Relaxed structures from a DFT study of a Si dangling bond (backed by two C and one N) near the interface of nitrided SiO2 on 4H-SiC(11-20)

They can include metastable forms and reference structures, such as a clean host or a free molecule. Learned potentials proposed many of the starting structures, and made any amorphous part.

A reaction's end (C68FH4N12O60Si107, net moment 1 μB), relaxed in HSE06:
252
Lattice="10.6618 0 0 0 10.0772 0 0.2082 1.0451 27.3764" pbc="T T T"
Si 2.628 0.176 0.623
C 2.713 2.143 0.586
Si 8.008 0.405 0.745
Si 0.968 2.893 0.706
Si 9.949 5.391 0.697
Si 6.203 7.821 0.728
C 6.297 9.694 0.724
Si 6.259 2.856 0.805
Si 4.591 5.291 0.805
Si 0.942 7.847 0.794
N 7.841 2.151 0.936
N 0.875 4.638 0.88
N 6.209 4.607 0.922
N 4.633 7.04 0.932
N 10.02 7.137 0.926
N 1.005 9.607 0.879
C 8.934 4.671 2.138
C 3.616 9.664 2.146
Si 0.074 0.24 2.191
Si 5.373 0.267 2.219
C 0.039 2.132 2.153
Si 3.581 2.751 2.225
Si 8.905 2.781 2.192
C 3.581 4.647 2.242
Si 1.82 5.28 2.226
Si 7.164 5.288 2.216
C 1.88 7.157 2.239
C 7.21 7.175 2.168
Si 3.651 7.757 2.226
Si 8.984 7.802 2.198
C 8.962 9.705 2.173
C 5.341 2.149 2.265
Si 2.718 0.222 3.725
Si 8.068 0.252 3.746
C 2.689 2.122 3.743
Si 0.916 2.757 3.744
Si 9.821 5.287 3.738
Si 6.301 7.802 3.744
C 6.286 9.694 3.742
C 8.061 2.155 3.764
Si 6.269 2.771 3.777
C 0.933 4.649 3.764
C 6.284 4.665 3.773
Si 4.496 5.28 3.778
C 4.521 7.18 3.781
C 9.833 7.187 3.764
Si 0.959 7.798 3.769
C 0.937 9.691 3.757
Si 0.058 0.243 5.295
Si 5.393 0.243 5.282
C 0.046 2.136 5.288
C 5.378 2.138 5.299
Si 3.598 2.754 5.287
Si 8.936 2.765 5.3
C 3.603 4.644 5.301
C 8.938 4.655 5.282
Si 1.827 5.278 5.297
Si 7.165 5.288 5.301
C 1.844 7.174 5.298
C 7.177 7.181 5.285
Si 3.621 7.801 5.301
Si 8.95 7.804 5.296
C 3.613 9.69 5.275
C 8.944 9.693 5.287
C 2.713 2.136 6.827
C 8.045 2.14 6.835
Si 0.938 2.76 6.825
Si 6.268 2.765 6.83
C 0.941 4.649 6.83
C 6.273 4.654 6.833
Si 4.497 5.281 6.833
Si 9.83 5.284 6.822
C 4.506 7.176 6.835
C 9.838 7.178 6.827
Si 0.951 7.8 6.828
Si 6.281 7.803 6.819
C 0.946 9.689 6.834
C 6.277 9.691 6.819
Si 2.721 10.32 6.821
Si 8.053 10.323 6.824
C 7.173 7.178 8.348
C 5.377 2.14 8.357
C 10.711 2.136 8.361
Si 3.602 2.762 8.368
Si 8.935 2.761 8.37
C 8.938 4.65 8.359
C 3.606 4.651 8.364
Si 1.83 5.281 8.362
Si 7.165 5.285 8.362
C 1.842 7.175 8.355
Si 3.616 7.802 8.367
Si 8.948 7.801 8.357
C 3.61 9.692 8.361
C 8.944 9.69 8.36
Si 5.386 10.323 8.352
Si 10.719 10.32 8.374
C 2.709 2.137 9.911
C 8.04 2.138 9.907
Si 0.931 2.756 9.901
Si 6.265 2.766 9.888
C 0.938 4.645 9.894
C 6.273 4.654 9.895
Si 4.499 5.284 9.894
Si 9.824 5.277 9.896
C 4.513 7.18 9.901
C 9.842 7.172 9.885
Si 0.957 7.797 9.888
Si 6.288 7.803 9.881
C 0.948 9.687 9.922
C 6.279 9.691 9.878
Si 2.723 10.319 9.907
Si 8.055 10.321 9.897
C 5.379 2.15 11.415
C 10.701 2.13 11.434
C 8.923 4.642 11.438
C 3.618 4.659 11.427
Si 1.833 5.269 11.422
Si 7.151 5.288 11.431
C 1.853 7.176 11.406
C 7.181 7.184 11.406
Si 3.633 7.801 11.443
Si 8.967 7.802 11.417
C 3.613 9.698 11.449
C 8.941 9.693 11.435
Si 5.399 10.326 11.408
Si 8.918 2.748 11.456
Si 3.591 2.767 11.451
Si 10.718 10.31 11.472
Si 9.844 5.286 12.944
C 9.893 7.172 12.942
C 6.296 9.694 12.944
C 2.663 2.146 13.029
C 8.017 2.128 13.03
Si 0.888 2.721 12.999
Si 6.249 2.772 12.968
C 0.929 4.626 12.963
C 6.265 4.663 13.006
Si 4.48 5.291 12.985
C 4.557 7.174 13.004
Si 0.999 7.791 12.958
Si 6.323 7.799 12.961
Si 2.706 10.339 12.993
Si 8.073 10.3 13.001
C 0.952 9.679 13.071
N 5.219 2.143 14.239
N 2.018 7.106 14.218
N 10.571 2.005 14.308
N 3.487 4.627 14.294
N 7.329 7.139 14.253
N 9.013 9.579 14.334
Si 1.88 5.374 14.391
Si 7.243 5.384 14.449
Si 8.939 7.818 14.415
Si 5.346 10.459 14.358
Si 8.992 2.769 14.52
Si 3.641 2.876 14.455
C 8.998 4.671 14.528
Si 3.589 7.824 14.463
C 3.65 9.689 14.466
Si 10.598 10.332 14.557
H 3.141 10.044 15.372
O 6.336 10.12 15.577
O 0.915 5.164 15.706
O 9.643 7.114 15.724
H 8.416 2.278 15.789
O 6.464 4.945 15.795
Si 9.978 5.507 15.895
O 4.172 7.324 15.891
O 3.147 2.528 15.984
O 0.438 9.913 16.079
O 4.154 4.681 17.106
Si 5.732 5.053 17.211
Si 6.373 10.015 17.159
Si 3.333 3.325 17.4
O 9.532 5.067 17.385
Si 4.62 7.594 17.416
O 5.113 9.118 17.609
O 7.744 9.333 17.599
Si 0.525 9.977 17.714
O 6.393 1.411 17.766
O 5.822 6.566 17.754
O 0.406 1.446 18.129
O 1.901 3.578 18.072
O 6.401 4 18.228
O 1.934 9.419 18.278
O 3.405 7.325 18.442
O 4.216 2.513 18.496
O 10.057 9.164 18.554
Si 5.822 2.571 18.701
Si 0.941 2.674 19.009
Si 9.858 5.03 18.964
Si 8.51 9.291 19.012
O 0.416 6.048 19.295
Si 2.731 8.484 19.339
O 10.307 3.546 19.412
O 7.884 8.033 19.803
O 8.604 5.502 19.882
O 8.256 10.599 19.942
O 3.939 9.266 20.066
O 6.3 2.339 20.208
O 1.789 2.192 20.29
O 1.779 7.878 20.5
Si 0.641 6.769 20.729
Si 8.422 6.862 20.762
Si 7.192 1.214 20.954
O 9.89 7.393 21.225
O 6.134 10.152 21.432
Si 4.556 9.773 21.463
Si 2.354 1.843 21.747
O 3.738 1.035 21.791
O 0.994 5.671 21.869
O 7.458 6.613 22.023
O 8.024 1.97 22.121
O 1.191 0.976 22.479
O 2.698 3.16 22.627
O 4.315 8.61 22.556
O 9.647 4.11 22.651
Si 8.294 3.275 23.048
O 6.978 4.224 22.957
Si 10.822 5.132 23.154
Si 6.838 5.805 23.297
O 5.309 6.325 23.568
H 2.588 6.763 23.595
Si 4.943 7.9 23.857
O 10.193 6.347 23.986
O 6.404 8.53 24.072
Si 1.042 10.848 24.076
Si 2.34 3.389 24.187
O 1.2 4.508 24.203
O 1.902 9.578 24.544
O 10.156 10.759 24.458
O 8.554 2.783 24.573
O 7.702 5.99 24.664
O 1.718 2.04 24.808
O 7.577 10.518 25.013
O 3.597 3.78 25.108
Si 9.108 6.659 25.12
O 8.897 8.257 25.051
Si 8.897 1.343 25.206
O 4.036 8.27 25.163
Si 7.445 8.934 25.207
Si 2.853 9.19 25.789
Si 4.038 4.01 26.639
O 9.537 6.15 26.595
O 6.924 8.416 26.641
O 3.384 10.508 26.637
O 9.146 1.313 26.794
F 0.366 3.598 26.761
O 1.9 8.381 26.819
O 5.583 3.483 26.857
O 4.111 5.633 26.875
H 5.97 11.084 27.208
